Relaxed point defects in Ho4HgS2 (Cmcm)

Each is one defect in a periodic cell, named by the atoms that it adds and removes. Nearby atoms may have rearranged, and its site needn't be the most stable one. Unless it was free, the lattice is the bulk crystal's, which may come from another functional.

One Hg vacancy (Hg9Ho40S20), relaxed in r2SCAN:
69
Lattice="-9.7722 -6.3893 0 0 -12.7786 0 0 -25.5571 13.4511" pbc="T T T"
Ho -7.827 -12.781 0.025
Ho -3.92 -12.79 0.003
Ho -5.852 -6.401 0.003
Ho -1.945 -6.392 0.025
S -5.887 -14.539 0.8
S -1.954 -14.485 0.8
S -7.818 -8.095 0.8
S -3.886 -8.149 0.8
S 0 -8.134 0.799
Ho -7.862 -16.278 1.623
Ho -3.884 -16.207 1.607
Ho -1.91 -9.888 1.623
Ho -5.888 -9.818 1.607
Ho 0 -3.398 1.608
Hg -7.837 -24.145 3.363
Ho -3.885 -20.019 3.363
Ho -7.942 -19.866 3.363
Hg -1.935 -17.756 3.363
Hg -5.867 -17.731 3.363
Ho -5.888 -13.63 3.363
Ho -1.83 -13.477 3.363
Hg -3.906 -11.342 3.363
Ho 0 -7.229 3.363
Ho -1.91 -22.667 5.102
Ho -5.888 -22.596 5.118
Ho -7.862 -16.278 5.102
Ho -3.884 -16.207 5.118
Ho 0 -16.177 5.117
S -5.887 -27.317 5.925
S -7.818 -20.874 5.926
S -3.886 -20.928 5.925
S 0 -20.913 5.926
S -1.954 -14.485 5.926
Ho -7.827 -25.56 6.7
Ho -3.92 -25.569 6.723
Ho -5.852 -19.18 6.723
Ho -1.945 -19.17 6.7
Ho 0 -25.606 6.881
S -7.801 -30.221 7.52
S -5.868 -23.833 7.503
S -1.971 -23.832 7.52
S -3.904 -17.444 7.503
S 0 -17.437 7.5
Ho -5.859 -28.514 8.319
Ho -1.954 -28.51 8.314
Ho -7.818 -22.121 8.314
Ho -3.914 -22.124 8.319
Ho 0 -22.129 8.31
Hg -5.859 -33.366 10.088
Ho -7.803 -31.086 10.088
Ho -3.889 -31.097 10.088
Ho 0 -31.09 10.088
Hg -7.824 -26.994 10.088
Hg -3.913 -26.977 10.088
Hg 0 -26.968 10.088
Ho -5.883 -24.708 10.088
Ho -1.969 -24.697 10.088
Hg -1.948 -20.604 10.088
Ho -7.818 -34.899 11.863
Ho -3.914 -34.903 11.857
Ho 0 -34.908 11.867
Ho -5.859 -28.514 11.857
Ho -1.954 -28.51 11.863
S -5.868 -36.611 12.674
S -1.971 -36.61 12.656
S -7.801 -30.221 12.656
S -3.904 -30.222 12.674
S 0 -30.216 12.676
Ho 0 -25.606 13.296
